Relaxed crystal structures

GeN2 (Pa-3), relaxed in r2SCAN+rVV10:
{"group": "Pa-3", "cell": {"a": 4.67}, "sites": [["Ge", "4a", 0, 0, 0], ["N", "8c", 0.4101, 0.4101, 0.4101]]}
